Relaxed structures: Fm-3m BaSe(100) on I4/mmm BaO2(110)

6 cells of BaSe(100) on 7 of BaO2(110), with [01-3] along [1-13]; the film is strained by +1.5% and −3.9% in the plane and +0.7% along its normal. The learned potential PET-MAD placed the film on the substrate, for up to three pairs of terminations. DFT then relaxed up to 6 Å on each side of the interface, with the rest of the substrate held and the rest of the film rigid, and the same atoms of each slab alone.

The interface (85 Ba, 98 O and 36 Se atoms), relaxed in r2SCAN+rVV10:
219
Lattice="-9.6887 4.2127 0 -1.2749 -12.6382 0 0 0 50.4" pbc="T T F"
O -3.367 -10.991 7.264
O -4.532 -10.077 7.267
Ba -6.628 -8.429 7.257
Ba -2.294 -8.429 7.257
O -8.721 -6.778 7.264
O -4.386 -6.778 7.264
O -9.886 -5.864 7.267
O -5.551 -5.864 7.267
O -1.217 -5.864 7.267
Ba -7.648 -4.216 7.257
Ba -3.314 -4.216 7.257
O -9.741 -2.565 7.264
O -5.406 -2.565 7.264
O -1.072 -2.565 7.264
O -6.571 -1.651 7.267
O -2.237 -1.651 7.267
Ba -8.668 -0.004 7.257
Ba -4.334 -0.003 7.257
O -6.426 1.648 7.264
O -7.591 2.562 7.267
Ba -9.688 4.209 7.257
O -1.858 -12.18 9.874
Ba -3.952 -10.536 9.902
O -6.045 -8.884 9.868
O -1.711 -8.884 9.868
O -7.213 -7.967 9.874
O -2.878 -7.967 9.874
Ba -9.307 -6.323 9.902
Ba -4.972 -6.323 9.902
Ba -0.638 -6.323 9.902
O -7.065 -4.671 9.868
O -2.731 -4.671 9.868
O -8.232 -3.755 9.874
O -3.898 -3.755 9.874
Ba -5.992 -2.11 9.902
Ba -1.658 -2.11 9.902
O -8.085 -0.458 9.868
O -3.75 -0.458 9.868
O -9.252 0.458 9.874
O -4.918 0.458 9.874
Ba -7.012 2.102 9.902
O -9.105 3.755 9.868
O -3.367 -10.992 12.585
O -4.537 -10.071 12.585
Ba -6.629 -8.425 12.585
Ba -2.295 -8.425 12.585
O -8.721 -6.78 12.585
O -4.386 -6.78 12.585
O -9.892 -5.859 12.585
O -5.557 -5.859 12.585
O -1.223 -5.859 12.585
Ba -7.649 -4.213 12.585
Ba -3.315 -4.213 12.585
O -9.741 -2.567 12.585
O -5.406 -2.567 12.585
O -1.072 -2.567 12.585
O -6.577 -1.646 12.585
O -2.243 -1.646 12.585
Ba -8.669 0 12.585
Ba -4.334 0 12.585
Ba 0 0 12.585
O -6.426 1.646 12.585
O -7.597 2.567 12.585
O -1.86 -12.178 15.265
Ba -3.952 -10.532 15.265
O -6.044 -8.886 15.265
O -1.709 -8.886 15.265
O -7.215 -7.965 15.265
O -2.88 -7.965 15.265
Ba -9.306 -6.319 15.265
Ba -4.972 -6.319 15.265
Ba -0.638 -6.319 15.265
O -7.064 -4.673 15.265
O -2.729 -4.673 15.265
O -8.235 -3.752 15.265
O -3.9 -3.752 15.265
Ba -5.992 -2.106 15.265
Ba -1.657 -2.106 15.265
O -8.083 -0.461 15.265
O -3.749 -0.461 15.265
O -9.254 0.461 15.265
O -4.92 0.461 15.265
Ba -7.011 2.106 15.265
O -9.103 3.752 15.265
O -3.367 -10.992 17.945
O -4.537 -10.071 17.945
Ba -6.629 -8.425 17.945
Ba -2.295 -8.425 17.945
O -8.721 -6.78 17.945
O -4.386 -6.78 17.945
O -9.892 -5.859 17.945
O -5.557 -5.859 17.945
O -1.223 -5.859 17.945
Ba -7.649 -4.213 17.945
Ba -3.315 -4.213 17.945
O -9.741 -2.567 17.945
O -5.406 -2.567 17.945
O -1.072 -2.567 17.945
O -6.577 -1.646 17.945
O -2.243 -1.646 17.945
Ba -8.669 0 17.945
Ba -4.334 0 17.945
Ba 0 0 17.945
O -6.426 1.646 17.945
O -7.597 2.567 17.945
Ba -3.961 -10.556 20.583
O -7.062 -4.721 20.636
O -2.736 -4.637 20.625
O -8.217 -3.798 20.632
Ba -10.297 -2.107 20.597
Ba -6.029 -2.138 20.595
Ba -1.631 -2.1 20.605
O -3.748 -0.488 20.65
O -4.923 0.413 20.612
Ba -7.023 2.148 20.648
O -9.145 3.772 20.645
O -1.886 -12.158 20.686
O -5.994 -8.865 20.686
O -1.741 -8.889 20.673
O -2.898 -7.967 20.662
O -7.152 -7.943 20.707
Ba -9.329 -6.336 20.683
Ba -4.951 -6.288 20.684
O -3.906 -3.731 20.655
O -8.065 -0.436 20.693
O -9.227 0.48 20.696
O -4.392 -10.285 23.135
O -1.177 -5.832 23.055
O -5.548 -2.623 23.128
O -9.715 -2.545 23.138
O -6.375 1.67 23.13
O -2.131 -1.69 23.179
Ba -6.475 -8.528 23.34
Ba -2.281 -8.312 23.295
O -8.826 -6.799 23.282
Ba -7.7 -4.319 23.343
Ba -3.233 -4.117 23.312
Ba -4.448 -0.107 23.257
O -7.49 2.63 23.285
O -4.284 -6.696 23.421
O -9.975 -5.859 23.415
Ba -8.623 -0.013 23.365
Ba -0.029 0.012 23.432
O -5.468 -5.836 23.61
O -6.602 -1.774 23.741
O -1.063 -2.555 23.753
O -3.67 -11.171 24.092
Ba -4.459 -5.748 26.345
Se -1.036 -6.062 26.503
Se -3.965 -2.501 26.494
Ba -7.209 -2.126 26.549
Se -4.748 -8.796 26.596
Ba -0.744 -2.881 26.591
Ba -3.492 0.74 26.617
Se -7.019 0.983 26.583
Ba -1.208 -9.233 26.721
Se -7.692 -5.301 26.652
Se -1.549 -12.381 26.758
Ba -8.05 -8.515 26.773
Ba -0.995 -6.022 29.839
Se -4.319 -5.671 29.84
Ba -3.993 -2.526 29.848
Se -1.29 -9.197 29.911
Ba -4.632 -8.811 29.901
Se -7.973 -8.485 29.943
Ba -7.611 -5.308 29.922
Se -0.665 -2.875 29.905
Se -7.322 -2.163 29.885
Se -3.657 0.655 29.897
Ba -7.01 0.974 29.888
Ba -1.623 -12.366 29.987
Se -1.612 -12.347 33.222
Ba -1.293 -9.188 33.222
Se -4.629 -8.837 33.222
Ba -7.965 -8.486 33.222
Se -0.975 -6.028 33.222
Ba -4.311 -5.677 33.222
Se -7.646 -5.326 33.222
Ba -0.656 -2.869 33.222
Se -3.992 -2.518 33.222
Ba -7.328 -2.166 33.222
Ba -3.673 0.642 33.222
Se -7.009 0.993 33.222
Ba -1.612 -12.347 36.549
Se -1.293 -9.188 36.549
Ba -4.629 -8.837 36.549
Se -7.965 -8.486 36.549
Ba -0.975 -6.028 36.549
Se -4.311 -5.677 36.549
Ba -7.646 -5.326 36.549
Se -0.656 -2.869 36.549
Ba -3.992 -2.518 36.549
Se -7.328 -2.166 36.549
Se -3.673 0.642 36.549
Ba -7.009 0.993 36.549
Se -1.611 -12.343 39.875
Ba -1.287 -9.186 39.879
Se -4.628 -8.832 39.875
Ba -7.958 -8.484 39.879
Se -0.974 -6.024 39.875
Ba -4.304 -5.675 39.879
Se -7.645 -5.322 39.875
Ba -0.649 -2.867 39.879
Se -3.991 -2.513 39.875
Ba -7.321 -2.165 39.879
Ba -3.667 0.644 39.879
Se -7.008 0.997 39.875
Ba -1.607 -12.345 43.128
Se -1.288 -9.185 43.148
Ba -4.624 -8.835 43.128
Se -7.959 -8.482 43.148
Ba -0.97 -6.026 43.128
Se -4.305 -5.674 43.148
Ba -7.641 -5.324 43.128
Se -0.65 -2.865 43.148
Ba -3.987 -2.515 43.128
Se -7.322 -2.163 43.148
Se -3.667 0.645 43.148
Ba -7.004 0.995 43.128

The strained slab of Fm-3m BaSe(100) alone (36 Ba and 36 Se atoms), relaxed in r2SCAN+rVV10:
72
Lattice="-9.6887 4.2127 0 -1.2749 -12.6382 0 0 0 30.24" pbc="T T F"
Se -1.6 -12.352 6.858
Ba -1.282 -9.193 6.878
Se -4.617 -8.841 6.858
Ba -7.954 -8.491 6.878
Se -0.963 -6.033 6.858
Ba -4.299 -5.682 6.878
Se -7.634 -5.33 6.858
Ba -0.645 -2.874 6.878
Se -3.98 -2.522 6.858
Ba -7.316 -2.172 6.878
Ba -3.662 0.637 6.878
Se -6.997 0.989 6.858
Ba -1.604 -12.352 10.126
Se -1.286 -9.192 10.13
Ba -4.621 -8.842 10.126
Se -7.958 -8.49 10.13
Ba -0.966 -6.033 10.126
Se -4.303 -5.681 10.13
Ba -7.638 -5.331 10.126
Se -0.648 -2.873 10.13
Ba -3.983 -2.522 10.126
Se -7.32 -2.171 10.13
Se -3.666 0.638 10.13
Ba -7.001 0.988 10.126
Se -1.606 -12.354 13.456
Ba -1.287 -9.194 13.456
Se -4.623 -8.843 13.456
Ba -7.959 -8.492 13.456
Se -0.969 -6.035 13.456
Ba -4.304 -5.684 13.456
Se -7.64 -5.333 13.456
Ba -0.65 -2.875 13.456
Se -3.986 -2.524 13.456
Ba -7.322 -2.173 13.456
Ba -3.667 0.635 13.456
Se -7.003 0.986 13.456
Ba -1.606 -12.354 16.783
Se -1.287 -9.194 16.783
Ba -4.623 -8.843 16.783
Se -7.959 -8.492 16.783
Ba -0.969 -6.035 16.783
Se -4.304 -5.684 16.783
Ba -7.64 -5.333 16.783
Se -0.65 -2.875 16.783
Ba -3.986 -2.524 16.783
Se -7.322 -2.173 16.783
Se -3.667 0.635 16.783
Ba -7.003 0.986 16.783
Se -1.605 -12.35 20.109
Ba -1.281 -9.193 20.113
Se -4.622 -8.839 20.109
Ba -7.953 -8.49 20.113
Se -0.968 -6.031 20.109
Ba -4.298 -5.682 20.113
Se -7.639 -5.329 20.109
Ba -0.644 -2.873 20.113
Se -3.985 -2.52 20.109
Ba -7.315 -2.171 20.113
Ba -3.661 0.637 20.113
Se -7.002 0.991 20.109
Ba -1.601 -12.352 23.363
Se -1.282 -9.191 23.382
Ba -4.618 -8.841 23.363
Se -7.953 -8.489 23.382
Ba -0.964 -6.033 23.363
Se -4.299 -5.681 23.382
Ba -7.635 -5.331 23.363
Se -0.644 -2.872 23.382
Ba -3.981 -2.522 23.363
Se -7.316 -2.17 23.382
Se -3.661 0.638 23.382
Ba -6.998 0.988 23.363
